Relaxed point defects in NaK7Sn8O12 (R32)

Each is one defect in a periodic cell, named by the atoms that it adds and removes. Nearby atoms may have rearranged, and its site needn't be the most stable one. Unless it was free, the lattice is the bulk crystal's, which may come from another functional.

One O vacancy (K14Na2O23Sn16, charge +2), loosely relaxed in r2SCAN:
55
Lattice="5.9634 -3.443 9.467 -5.9634 -3.443 9.467 0 -6.886 -9.467" pbc="T T T"
Sn 0.031 -6.867 -5.782
K -2.972 -8.591 -4.731
K 0.023 -3.441 -4.679
K 0.003 -6.871 -2.35
Sn 2.928 -8.687 -1.082
Sn -0.015 -3.429 -1.082
Sn -3.039 -8.545 -1.032
Na 0.052 -0.265 -0.153
O 4.708 -8.253 -0.082
O -1.446 -7.827 0.038
K -2.882 -5.174 0.024
K 2.856 -5.112 0
O -3.369 -10.245 0.055
K -0.072 -10.178 0.084
O 1.628 -7.586 0.056
O -0.099 -5.113 0.084
Sn 0.023 -6.866 1.127
K 2.854 -8.692 2.405
K 0.003 -3.416 2.365
K -2.855 -8.586 2.45
Sn 2.979 -5.208 3.647
Sn -0.01 -10.295 3.709
Sn -2.955 -5.185 3.673
Na 0.019 -6.899 4.624
O 1.626 -9.697 4.745
O -4.313 -9.64 4.723
O 4.571 -9.238 4.66
O -1.271 -4.693 4.744
O -4.321 -4.09 4.745
O 1.645 -4.065 4.662
O -0.216 -1.739 4.747
K 2.988 -1.733 4.73
O -0.228 -12.027 4.795
O -1.248 -9.078 4.794
O -3.241 -6.882 4.758
O 2.555 -6.878 4.762
Sn -2.937 -8.577 5.831
Sn 2.974 -8.601 5.796
Sn 0.046 -3.523 5.761
K 3.091 -5.139 7.033
K 0.009 -10.397 7.067
K -3.075 -5.1 7.065
Sn -0.009 -6.483 8.152
O 1.58 -6.307 9.342
O -4.377 -6.106 9.393
O -1.375 -5.805 9.438
O 4.631 -5.706 9.442
O 2.614 -3.506 9.438
O 1.555 -10.858 9.53
Sn 2.959 -5.196 10.491
Sn -3.028 -5.108 10.531
Sn -0.026 -10.908 10.735
K 0.006 -6.79 11.9
O -1.362 -7.958 14.168
Sn 0.011 -6.905 15.28

One K vacancy (K13Na2O24Sn16, charge -1), loosely relaxed in r2SCAN:
55
Lattice="5.9634 -3.443 9.467 -5.9634 -3.443 9.467 0 -6.886 -9.467" pbc="T T T"
Sn -0.012 -6.866 -5.799
O -1.367 -5.8 -4.685
K 0.005 -3.436 -4.676
K 0.002 -6.886 -2.378
Sn -3.104 -8.572 -1.054
Sn 3.068 -8.609 -1.085
Sn -0.019 -3.412 -1.047
O -1.378 -7.96 -0.075
O 1.636 -7.531 -0.041
O -0.271 -5.138 0.047
O 1.629 -2.847 -0.002
O -1.257 -2.178 0.02
O 4.665 -8.18 0.115
O -4.268 -7.543 0.241
Sn 0.001 -6.921 1.047
K 2.988 -8.601 2.334
K -2.976 -8.614 2.381
K 0.002 -3.441 2.36
Sn -0.017 -10.294 3.617
Sn -2.987 -5.209 3.692
Sn 2.969 -5.184 3.691
O 1.697 -9.672 4.489
O -1.285 -9.01 4.586
K -2.955 -12.048 4.738
K 2.942 -12.031 4.733
O -4.324 -9.669 4.723
Na 0.005 -6.908 4.71
O -1.26 -4.686 4.681
O 1.627 -4.032 4.694
O -0.261 -1.744 4.709
O -3.261 -6.866 4.842
O 2.541 -6.863 4.792
O 4.561 -4.512 4.812
O -4.319 -4.106 4.802
Sn -2.877 -8.629 5.803
Sn 2.879 -8.648 5.778
Sn -0.002 -3.487 5.775
K -2.992 -5.161 7.102
K 2.968 -5.152 7.093
Sn -0.006 -6.959 8.36
K -2.955 -8.615 9.448
O 1.642 -6.217 9.375
O -1.395 -5.806 9.369
O -3.418 -3.459 9.431
K -0.003 -3.447 9.394
O 2.693 -3.447 9.42
Na 0.003 -13.737 9.485
K 2.936 -8.633 9.461
O -0.228 -8.571 9.601
Sn -2.987 -5.162 10.494
Sn 2.988 -5.14 10.505
Sn -0.021 -10.364 10.577
K 0.012 -6.886 11.833
O -0.223 -5.2 14.064
Sn 0.004 -6.818 15.294

One Na vacancy (K14NaO24Sn16, charge -1), loosely relaxed in r2SCAN:
55
Lattice="5.9634 -3.443 9.467 -5.9634 -3.443 9.467 0 -6.886 -9.467" pbc="T T T"
Sn -0.005 -6.896 -5.85
K 0.006 -6.892 -2.388
Sn -3.022 -8.633 -1.094
Sn 3.035 -8.645 -1.093
Sn 0.006 -3.405 -1.091
O -1.444 -7.801 -0.083
O 1.52 -7.672 -0.125
O -2.888 -10.329 0.004
O 2.79 -10.32 0.029
O -0.071 -5.17 -0.048
K -2.96 -5.141 0.002
Sn 0.021 -6.905 1.012
K -2.986 -8.606 2.311
K 2.989 -8.618 2.319
K 0 -3.442 2.311
Sn -0.016 -10.305 3.669
Sn -2.972 -5.202 3.67
Sn 2.951 -5.197 3.678
K 2.978 -12.041 4.723
O -4.319 -9.663 4.668
O 1.634 -9.692 4.681
O 4.58 -9.24 4.692
O -1.254 -9.058 4.726
K -5.949 -6.888 4.734
Na 0.009 -6.891 4.731
O -1.267 -4.685 4.689
O 4.57 -4.511 4.745
O -4.327 -4.095 4.744
O 1.621 -4.065 4.704
O -0.232 -1.741 4.732
K 2.975 -1.75 4.734
O -0.236 -12.015 4.797
O -3.252 -6.873 4.796
O 2.546 -6.879 4.783
Sn -2.949 -8.614 5.795
Sn 2.959 -8.619 5.787
Sn 0 -3.494 5.782
K 0.006 -10.335 7.149
K -2.987 -5.172 7.149
K 2.985 -5.156 7.147
Sn 0 -6.897 8.445
O 1.59 -11.023 9.446
O 4.426 -6.097 9.436
O -1.532 -11.107 9.467
K -2.958 -8.641 9.463
O -4.377 -6.188 9.461
O 1.517 -6.08 9.532
O -1.443 -5.974 9.534
K -0.032 -3.454 9.454
O -0.057 -8.596 9.571
Sn -3.016 -5.15 10.548
Sn 0.02 -10.392 10.556
Sn 3.034 -5.148 10.551
K 0.003 -6.881 11.849
Sn 0.009 -6.898 15.309

One Sn vacancy (K14Na2O24Sn15, charge -2), loosely relaxed in r2SCAN:
55
Lattice="5.9634 -3.443 9.467 -5.9634 -3.443 9.467 0 -6.886 -9.467" pbc="T T T"
K -2.66 -8.377 -4.813
K 2.601 -8.449 -4.801
K 0.039 -3.857 -4.802
K -0.001 -6.879 -2.946
Sn -2.957 -8.583 -1.051
Sn 2.93 -8.612 -1.063
Sn -0.027 -3.465 -1.038
O -3.408 -10.308 -0.001
K -0.01 -10.295 0.025
O 2.672 -10.328 0.012
K -2.978 -5.223 0.044
K 2.966 -5.136 0.008
O -1.422 -7.922 0.137
O 1.667 -7.526 0.13
O -0.231 -5.054 0.253
Sn 0.02 -6.877 1.175
K 3.007 -8.714 2.484
K -3.095 -8.611 2.466
K 0.051 -3.319 2.513
Sn -0.077 -10.351 3.689
Sn -2.978 -5.155 3.704
Sn 3.014 -5.232 3.682
O -1.24 -8.933 4.592
Na 0.004 -6.893 4.631
O -1.162 -4.799 4.573
O 2.398 -6.919 4.66
O -4.194 -9.429 4.797
O 4.298 -9.253 4.799
O 1.811 -4.11 4.832
O 1.478 -9.836 4.855
O -0.128 -1.997 4.875
O -3.308 -6.69 4.97
Sn 2.79 -8.582 5.849
Sn 0.06 -3.681 5.849
Sn -2.836 -8.497 5.859
K -0.054 -10.359 7.082
K 3.03 -5.199 7.068
K -2.966 -5.095 7.103
Sn 0.004 -6.902 8.373
O -4.299 -6.218 9.327
O -1.263 -11.618 9.378
O 1.598 -10.969 9.427
O 1.678 -6.267 9.424
O 4.754 -5.546 9.443
O -0.242 -8.631 9.499
O -1.353 -5.798 9.495
Sn -0.031 -10.409 10.502
Sn -3.021 -5.158 10.505
Sn 3.03 -5.158 10.505
K 0.015 -6.898 11.824
O -1.2 -8.21 14.168
O 1.753 -7.262 14.175
O -0.549 -5.181 14.229
Sn 0.008 -6.907 15.21
Na 0.037 -6.868 18.67

One Sn vacancy (K14Na2O24Sn15, charge -1, atomic moments summing to 0.7 μB), loosely relaxed in r2SCAN:
55
Lattice="5.9634 -3.443 9.467 -5.9634 -3.443 9.467 0 -6.886 -9.467" pbc="T T T"
K -2.645 -8.368 -4.777
K 2.598 -8.447 -4.751
K 0.028 -3.871 -4.759
K -0.009 -6.888 -2.806
Sn -2.975 -8.596 -1.029
Sn 2.978 -8.628 -1.038
Sn -0.035 -3.443 -1.022
O -3.429 -10.302 0.046
K -0.008 -10.28 0.006
O 2.667 -10.336 0.028
O 4.702 -8.19 0.015
K -2.97 -5.223 0.019
K 2.951 -5.14 -0.009
O -1.203 -2.103 0.037
O -1.425 -7.922 0.124
O 1.657 -7.529 0.069
O -0.227 -5.055 0.232
Sn 0.029 -6.881 1.147
K 3.049 -8.733 2.472
K -3.135 -8.634 2.466
K 0.056 -3.278 2.482
Sn -0.055 -10.363 3.674
Sn 3.026 -5.21 3.663
Sn -3.002 -5.138 3.667
O -1.246 -8.922 4.511
Na 0.025 -6.904 4.498
O -1.147 -4.809 4.463
O 2.41 -6.939 4.557
O 1.462 -9.853 4.894
O 4.29 -9.265 4.911
O -3.319 -6.671 4.937
O 1.833 -4.126 4.869
O -4.176 -9.431 4.968
O -0.12 -2.02 5.007
Sn 2.729 -8.538 5.833
Sn -2.746 -8.422 5.836
Sn 0.046 -3.789 5.814
K -0.053 -10.416 7.1
K 3.079 -5.176 7.078
K -3.029 -5.072 7.107
Sn -0.005 -6.889 8.338
O -4.298 -6.219 9.332
O 1.595 -10.964 9.446
O -0.262 -8.631 9.419
O 1.673 -6.266 9.364
O -1.352 -5.783 9.451
Sn -0.021 -10.353 10.511
Sn -3.006 -5.169 10.503
Sn 2.996 -5.178 10.505
K 0.002 -6.887 11.796
O -1.193 -8.218 14.149
O 1.759 -7.246 14.153
O -0.566 -5.182 14.199
Sn 0.006 -6.9 15.182
Na 0.033 -6.865 18.733

One interstitial O atom (K14Na2O25Sn16, charge -2), loosely relaxed in r2SCAN:
57
Lattice="5.9634 -3.443 9.467 -5.9634 -3.443 9.467 0 -6.886 -9.467" pbc="T T T"
Sn 0.057 -6.768 -6.006
O -0.012 -8.486 -4.986
K 0.066 -6.936 -2.523
Sn -2.966 -8.659 -1.116
Sn 3.005 -8.684 -1.07
Sn -0.019 -3.42 -1.092
O -1.33 -8.003 -0.051
O 1.678 -7.422 -0.126
O 4.696 -8.208 -0.006
O -4.312 -7.647 0.007
O -0.369 -5.118 0.017
O 1.579 -2.843 0.029
O 2.588 -10.286 0.124
Sn 0.042 -6.882 0.996
K -2.863 -8.594 2.283
K 2.948 -8.629 2.354
K -0.034 -3.408 2.384
Sn -3.003 -5.159 3.641
Sn 0.004 -10.315 3.689
Sn 2.942 -5.198 3.656
O -4.245 -9.496 4.501
O 4.621 -9.218 4.638
O -1.18 -8.91 4.613
O -1.517 -4.193 4.617
O 1.483 -4.173 4.59
O 1.681 -9.816 4.733
O 2.568 -6.946 4.679
K -2.8 -1.755 4.668
K 2.8 -1.767 4.72
K -5.921 -6.854 4.754
O -0.425 -11.949 4.873
O 4.473 -4.499 4.85
O -3.198 -6.727 4.952
Na 0.112 -6.703 5
Sn -2.871 -8.578 5.732
Sn 3 -8.642 5.754
Sn -0.007 -3.475 5.844
O 0.005 -5.335 6.916
K -2.822 -5.158 7.108
K 2.814 -5.178 7.058
K 0.03 -10.327 7.208
Sn 0.026 -6.973 8.266
O 4.667 -5.554 9.312
K -0.055 -3.642 9.302
K -2.838 -8.575 9.419
O 1.614 -6.233 9.432
O -3.261 -3.519 9.399
Na -5.896 -3.443 9.425
K 2.842 -8.666 9.451
O -1.426 -6.034 9.463
O -0.17 -8.775 9.767
Sn -2.979 -5.227 10.514
Sn 3.017 -5.177 10.493
Sn 0.043 -10.551 10.653
K -0.032 -6.913 11.731
O 1.463 -7.484 13.972
Sn -0.011 -6.862 15.258

One interstitial O atom (K14Na2O25Sn16, charge -1, atomic moments summing to 0.7 μB), loosely relaxed in r2SCAN:
57
Lattice="5.9634 -3.443 9.467 -5.9634 -3.443 9.467 0 -6.886 -9.467" pbc="T T T"
Sn 0.052 -6.824 -5.927
O -0.015 -8.527 -4.843
O -1.33 -5.793 -4.788
K 0.071 -6.921 -2.459
Sn 3.005 -8.688 -1.063
Sn -2.963 -8.634 -1.116
Sn -0.01 -3.406 -1.1
O 1.68 -7.449 -0.095
O 4.709 -8.18 -0.032
O -1.334 -7.98 -0.043
O -4.313 -7.609 0.001
O -0.305 -5.114 0.018
O 1.576 -2.799 0.023
O 2.611 -10.291 0.136
Sn 0.047 -6.882 1.022
K -2.876 -8.586 2.297
K 2.965 -8.632 2.362
K -0.023 -3.414 2.35
Sn -3.027 -5.18 3.615
Sn 2.947 -5.21 3.647
Sn -0.002 -10.31 3.677
O -4.241 -9.546 4.526
O -1.502 -4.245 4.569
O 1.472 -4.19 4.571
O 1.687 -9.812 4.702
O -1.175 -8.937 4.664
K -5.94 -6.852 4.742
O 2.591 -6.947 4.686
K -2.853 -1.783 4.677
K 2.845 -1.797 4.734
O -0.388 -11.967 4.846
O 4.461 -4.48 4.84
O -3.21 -6.754 4.91
Na 0.101 -6.71 4.934
Sn -2.886 -8.58 5.74
Sn 2.987 -8.651 5.755
Sn -0.028 -3.495 5.783
O 0.013 -5.4 6.941
K 0.022 -10.338 7.13
K -2.859 -5.16 7.092
K 2.834 -5.179 7.062
Sn 0.024 -6.919 8.378
O 4.665 -5.565 9.322
K -0.047 -3.589 9.314
K 2.925 -8.661 9.442
K -2.919 -8.554 9.422
O -3.273 -3.49 9.39
Na -5.892 -3.445 9.39
O -0.197 -8.713 9.542
O 1.622 -6.25 9.477
O -1.431 -6.006 9.503
Sn -3.004 -5.179 10.525
Sn 3.038 -5.17 10.516
Sn 0.029 -10.464 10.557
K -0.051 -6.909 11.783
O 1.468 -7.51 13.993
Sn -0.012 -6.872 15.262

One interstitial K atom (K15Na2O24Sn16, charge +1), loosely relaxed in r2SCAN:
57
Lattice="5.9634 -3.443 9.467 -5.9634 -3.443 9.467 0 -6.886 -9.467" pbc="T T T"
Sn 0.073 -6.788 -5.893
O 0.013 -8.454 -4.714
K 0.105 -6.717 -2.431
Sn 3.029 -8.657 -1.072
Sn -3.003 -8.556 -1.102
Sn -0.031 -3.314 -1.059
O -1.322 -7.817 -0.182
O 1.735 -7.415 -0.064
K -2.927 -5.092 0.009
K -0.08 -10.326 0.051
O 2.614 -10.287 0.097
O -3.23 -10.208 0.102
O -0.152 -5.025 0.085
Sn 0.061 -6.839 0.95
K 3.273 -8.668 2.256
K -2.899 -8.457 2.296
K -0.039 -3.351 2.4
Na 0.764 -7.986 3.556
Sn -0.066 -10.638 3.715
Sn -3.021 -5.066 3.722
Sn 2.867 -5.147 3.75
O 1.652 -9.779 4.528
O -4.269 -9.439 4.542
O -1.174 -9.043 4.478
O 2.502 -6.992 4.598
O 4.636 -9.2 4.674
K -2.927 -1.736 4.734
K -5.874 -6.849 4.763
O -1.577 -4.101 4.824
K 2.859 -1.77 4.8
O 4.416 -4.531 4.933
O 1.415 -4.233 4.863
O -3.021 -6.715 4.963
O -0.409 -12.019 5.145
K -0.284 -6.366 5.227
Sn 2.962 -8.678 5.712
Sn -2.807 -8.613 5.707
Sn -0.048 -3.236 5.895
K 0.02 -10.288 7.193
K 2.87 -5.168 7.197
K -3.053 -5.042 7.217
Sn -0.04 -6.896 8.557
O -1.199 -11.636 9.424
O 1.692 -10.838 9.445
O 4.572 -5.646 9.434
K -3.039 -8.431 9.467
O -4.46 -5.992 9.495
Na -5.905 -3.524 9.467
O -0.313 -8.646 9.572
O 1.562 -6.216 9.616
O -1.478 -5.848 9.555
Sn 0.039 -10.419 10.543
Sn -3.042 -5.067 10.625
Sn 2.978 -5.115 10.611
K -0.12 -7.012 11.89
O 1.406 -7.549 14.118
Sn -0.067 -6.982 15.432

One interstitial Na atom (K14Na3O24Sn16, charge +1), loosely relaxed in r2SCAN:
57
Lattice="5.9634 -3.443 9.467 -5.9634 -3.443 9.467 0 -6.886 -9.467" pbc="T T T"
Sn 0.018 -6.592 -5.884
O -0.004 -8.254 -4.698
K 0.029 -6.562 -2.387
Sn -2.987 -8.597 -1.117
Sn 2.956 -8.639 -1.101
Sn -0.057 -3.322 -0.99
O 4.678 -8.195 -0.058
O -1.378 -7.789 -0.133
O 1.672 -7.401 -0.086
Na -5.923 -10.312 0.002
O -3.118 -10.302 0.016
K -0.123 -10.317 0.01
O 2.55 -10.295 0.029
O -4.348 -7.604 0.013
K -2.984 -5.229 0.026
O -0.213 -5.013 0.19
Sn 0.038 -6.856 1.025
K -2.923 -8.562 2.264
K 2.937 -8.583 2.267
K 0.004 -3.222 2.434
Sn 0.007 -10.713 3.545
Sn 2.794 -5.151 3.799
Sn -2.764 -5.115 3.786
Na 0.022 -7.891 4.054
O -1.498 -9.702 4.521
O 4.427 -9.078 4.543
O 1.449 -9.657 4.575
O -4.435 -9.051 4.609
K -2.957 -12.038 4.75
K 2.998 -12.007 4.742
O -2.058 -6.854 4.699
K 5.935 -6.852 4.747
O 2.132 -6.854 4.791
O -4.437 -4.664 4.883
O 4.423 -4.603 4.935
O 1.439 -4.041 4.866
O -1.496 -4.011 4.976
Na -0.027 -5.822 5.439
Sn -2.749 -8.562 5.68
Sn 2.805 -8.595 5.708
Sn 0.027 -3.004 5.946
K -0.007 -10.486 7.062
K -2.947 -5.146 7.223
K 2.921 -5.135 7.217
Sn 0.016 -6.889 8.458
O -0.221 -8.7 9.356
K -2.985 -8.479 9.461
O 1.651 -6.289 9.54
O -4.374 -6.092 9.45
O 4.669 -5.523 9.528
O -1.401 -5.939 9.587
Sn -0.032 -10.421 10.475
Sn -2.99 -5.134 10.594
Sn 2.957 -5.094 10.582
K 0.012 -7.151 11.872
O 0.008 -5.44 14.224
Sn 0.029 -7.119 15.38

One interstitial Sn atom (K14Na2O24Sn17, charge +4), loosely relaxed in r2SCAN:
57
Lattice="5.9634 -3.443 9.467 -5.9634 -3.443 9.467 0 -6.886 -9.467" pbc="T T T"
Sn -0.112 -6.972 -5.711
O 1.574 -6.923 -4.342
Sn 1.243 -8.737 -3.309
K -0.344 -6.332 -2.127
Sn -2.963 -8.564 -1.146
Sn 3.027 -8.397 -0.906
Sn -0.106 -3.289 -0.923
O 2.593 -10.224 -0.279
O -1.342 -7.885 -0.064
Na -5.849 -10.272 -0.035
O 4.727 -8.114 0.105
O 1.702 -7.297 0.092
O 1.551 -2.718 0.067
O -0.35 -5.007 0.209
Sn -0.04 -6.826 1.122
K -2.956 -8.704 2.218
K -0.035 -3.363 2.371
K 3.026 -8.386 2.452
Sn 0.176 -10.286 3.53
Sn -3.118 -5.577 3.654
Sn 2.894 -4.943 3.783
O -1.18 -5.147 4.278
O -1.465 -9.448 4.469
Na 0.136 -7.259 4.516
O 0.228 -12.019 4.655
K 2.909 -11.972 4.723
O 1.463 -9.258 4.694
O 4.549 -9.253 4.773
O -3.469 -7.252 4.796
K 5.791 -6.781 4.784
O 2.714 -6.67 4.82
O -4.177 -4.276 4.81
O -0.42 -1.911 4.923
O 1.629 -3.719 5.094
Sn -2.874 -8.9 5.805
Sn 2.917 -8.448 5.835
Sn -0.395 -4.119 5.777
K 0.139 -10.31 7.047
K -3.222 -5.406 7.162
K 3.101 -5.081 7.156
Sn 0.039 -6.835 8.344
O -1.455 -5.854 9.291
O -3.346 -3.406 9.334
O 1.65 -10.943 9.402
O -0.149 -8.577 9.428
O 1.61 -6.082 9.429
K -0.086 -3.426 9.371
K 2.906 -8.522 9.523
K -2.932 -8.402 9.55
O 4.679 -5.449 9.598
Sn -2.968 -5.079 10.433
Sn 0.104 -10.296 10.486
Sn 2.929 -4.899 10.48
K 0.145 -6.876 11.756
K -2.352 -5.17 13.706
O -1.347 -7.715 14.125
Sn 0.165 -6.856 15.242

One interstitial Sn atom (K14Na2O24Sn17, charge +2), loosely relaxed in r2SCAN:
57
Lattice="5.9634 -3.443 9.467 -5.9634 -3.443 9.467 0 -6.886 -9.467" pbc="T T T"
Sn -0.185 -6.935 -5.682
O -0.217 -8.644 -4.626
O -1.388 -5.758 -4.576
K 0.161 -6.84 -2.296
Sn -2.621 -8.405 -1.125
Sn 3.008 -8.739 -0.91
Sn -0.142 -3.407 -0.938
O -4.235 -7.548 -0.127
O 1.541 -2.731 -0.068
O -0.097 -5.204 0.003
O 1.788 -7.598 0.228
O -1.225 -7.972 0.252
O 3.178 -10.403 0.519
O -1.438 -2.455 0.57
Sn 0.145 -6.842 1.233
K -2.955 -8.589 2.328
K 0.077 -3.576 2.541
K 2.924 -8.548 2.581
Sn 0.014 -10.333 3.649
Sn -3.009 -5.197 3.641
Sn 2.836 -5.252 3.742
O -4.391 -9.661 4.468
O -1.284 -9.119 4.689
K -5.954 -6.879 4.737
O -3.21 -6.913 4.72
O -1.392 -4.588 4.743
K 2.874 -1.775 4.689
O 1.627 -9.815 4.794
Na -0.119 -6.888 4.761
O 2.438 -6.943 4.818
O 4.478 -4.597 4.792
O 1.552 -4.135 4.847
K -3.035 -1.844 4.864
Sn -3.007 -8.673 5.678
Sn 2.867 -8.633 5.905
Sn -0.073 -3.531 5.897
K -0.069 -10.167 7.005
K -3.061 -5.256 7.02
K 2.906 -5.201 7.088
Na 0.763 -12.817 8.423
Sn -0.13 -6.887 8.376
O -3.074 -3.398 9.059
O -1.143 -11.551 9.234
O 1.525 -6.059 9.3
O -0.145 -8.631 9.462
K 2.97 -8.582 9.48
K -2.995 -8.522 9.508
K -0.029 -3.518 9.51
O -1.48 -5.941 9.584
Sn 5.269 -3.917 10.212
Sn -3.098 -4.974 10.396
Sn 0.097 -10.405 10.45
Sn 2.613 -5.403 10.846
K -0.279 -7.018 11.857
O -0.361 -5.199 14.114
O 1.501 -7.659 14.157
Sn -0.087 -6.913 15.198

One interstitial Sn atom (K14Na2O24Sn17, charge +1, atomic moments summing to 0.6 μB), relaxed in r2SCAN:
57
Lattice="5.9634 -3.443 9.467 -5.9634 -3.443 9.467 0 -6.886 -9.467" pbc="T T T"
Sn 0.101 -6.824 -5.67
O -1.334 -5.798 -4.635
K 0.171 -6.871 -2.315
Sn -2.687 -8.431 -1.114
Sn 2.997 -8.712 -0.967
Sn -0.103 -3.444 -0.976
O -4.296 -7.563 -0.138
O -0.079 -5.261 -0.071
K 2.922 -5.1 0.084
O 1.718 -7.67 0.212
O 1.425 -2.733 0.154
O -1.308 -7.981 0.287
O -1.626 -2.671 0.322
Sn 0.113 -6.859 1.214
K -2.964 -8.572 2.437
K 3.017 -8.621 2.511
K 0.036 -3.545 2.509
Sn -2.981 -5.169 3.644
Sn 0.033 -10.256 3.653
Sn 2.903 -5.233 3.739
O -1.185 -9.002 4.742
O -3.245 -6.869 4.726
K -2.891 -1.763 4.736
K 2.901 -1.791 4.743
O 1.69 -9.802 4.762
K -5.947 -6.859 4.777
O 2.552 -6.949 4.783
Na 0.018 -6.814 4.775
O -1.383 -4.538 4.77
O 4.511 -4.528 4.821
O 1.548 -4.203 4.836
O -0.109 -1.738 4.764
O -4.249 -9.669 4.931
Sn -2.839 -8.518 5.85
Sn 2.962 -8.649 5.868
Sn -0.03 -3.469 5.88
K 0.004 -10.224 7.016
K -3.082 -5.174 7.026
K 2.943 -5.209 7.123
Sn -0.234 -6.92 8.3
Na 0.663 -12.896 8.597
O -3.141 -3.412 9.097
O 1.431 -6.141 9.189
O -1.216 -11.569 9.378
O -0.216 -8.655 9.405
K 2.956 -8.595 9.448
O -1.56 -5.968 9.539
K -0.05 -3.512 9.488
O 2.956 -3.601 9.702
Sn 5.053 -4.1 10.228
Sn 0.071 -10.375 10.473
Sn -3.107 -4.976 10.453
Sn 2.506 -5.451 10.733
K -0.302 -6.992 11.838
O 1.538 -7.572 14.117
O -0.36 -5.13 14.101
Sn -0.023 -6.828 15.195

O in place of one K atom (K13Na2O25Sn16, charge +1), loosely relaxed in r2SCAN:
56
Lattice="5.9634 -3.443 9.467 -5.9634 -3.443 9.467 0 -6.886 -9.467" pbc="T T T"
Sn -0.054 -6.711 -5.928
Sn 0.094 -3.51 -1.091
Sn 3.106 -8.516 -1.047
Sn -2.634 -8.774 -0.883
K -2.856 -5.056 -0.093
O 2.983 -10.284 -0.02
O -1.235 -2.317 -0.018
O -0.182 -5.152 0.101
O 1.843 -7.512 0.223
O -1.27 -8.113 0.34
Sn 0.171 -6.837 1.177
K -0.038 -3.369 2.198
K 2.994 -8.554 2.371
K -2.892 -8.594 2.528
Sn -0.032 -10.195 3.639
Sn -2.968 -5.152 3.662
Sn 2.606 -4.849 4.018
O -0.398 -1.715 4.381
O 4.488 -9.059 4.504
O -4.379 -9.598 4.604
O -0.169 -11.964 4.708
O -3.279 -6.848 4.72
O 4.465 -4.38 4.725
K -2.975 -11.886 4.812
K 2.802 -11.867 4.759
O 1.531 -9.493 4.758
O -1.39 -9.127 4.757
Na -0.037 -6.997 4.818
O 2.462 -6.7 4.786
O -1.254 -4.763 4.826
Sn -0.316 -3.223 5.611
O 1.551 -3.814 5.659
Sn -3.089 -8.569 5.821
Sn 2.981 -8.458 5.766
K -0.094 -10.196 6.934
K -3.015 -5.209 7.095
O -1.584 -2.744 7.095
K 3.156 -5.173 7.255
Sn 0.079 -6.862 8.388
O 1.896 -10.877 8.546
O -3.527 -3.469 9.343
O -1.067 -11.49 9.368
K 0.27 -3.5 9.421
Na 5.835 -3.501 9.364
K -2.818 -8.578 9.533
O -0.02 -8.627 9.479
O -4.276 -6.292 9.487
O 1.656 -6.091 9.452
O -1.34 -5.83 9.48
Sn 0.472 -10.482 10.183
Sn -2.976 -5.134 10.515
Sn 3.117 -5.114 10.55
K 0.041 -6.815 11.821
K -0.039 -10.2 14.131
O 1.58 -7.528 14.171
Sn -0.029 -6.815 15.258

O in place of one K atom (K13Na2O25Sn16, charge -1), loosely relaxed in r2SCAN:
56
Lattice="5.9634 -3.443 9.467 -5.9634 -3.443 9.467 0 -6.886 -9.467" pbc="T T T"
Sn 0.074 -6.843 -5.84
K -2.886 -8.572 -4.791
K 2.898 -8.617 -4.695
O -2.14 -9.351 -2.442
Sn 3.021 -8.523 -1.089
Sn 0.081 -3.499 -1.055
Sn -2.859 -8.697 -0.792
O 2.941 -10.298 -0.079
K 0.17 -10.238 -0.078
K -2.894 -5.067 -0.067
O -1.255 -2.276 -0.072
O -3.633 -10.273 0.157
O 1.699 -7.618 0.188
O -0.193 -5.121 0.175
O -1.429 -8.005 0.392
Sn 0.1 -6.852 1.206
K 3.057 -8.611 2.352
K 0.04 -3.428 2.41
K -2.935 -8.544 2.555
Sn 0.025 -10.212 3.668
Sn 3.012 -5.182 3.677
Sn -2.901 -5.146 3.682
O 4.578 -9.164 4.514
O -4.245 -9.583 4.641
O 1.606 -4.133 4.644
O -0.137 -1.758 4.552
O -0.308 -11.964 4.716
O -1.224 -8.974 4.742
K -5.922 -6.857 4.727
O 1.658 -9.708 4.772
O 2.607 -6.875 4.766
O -3.246 -6.8 4.834
Na 0.094 -6.688 4.786
O -1.289 -4.57 4.798
O 4.586 -4.485 4.824
Sn -2.938 -8.556 5.839
Sn 3.067 -8.61 5.768
Sn 0.016 -3.345 5.844
K -0.033 -10.219 6.979
K 2.984 -5.105 7.052
K -2.978 -5.04 7.085
Sn -0.005 -6.794 8.365
O 1.683 -10.793 8.92
O -1.222 -11.429 9.41
O 1.644 -6.122 9.388
O -1.351 -5.667 9.449
Na 5.816 -3.452 9.442
K -2.937 -8.631 9.475
O -0.18 -8.535 9.475
O -4.276 -6.276 9.49
Sn 0.209 -10.343 10.362
Sn 3.082 -5.126 10.483
Sn -2.999 -5.137 10.57
K 0.023 -6.809 11.814
O 1.576 -7.484 14.036
Sn 0.054 -6.812 15.237
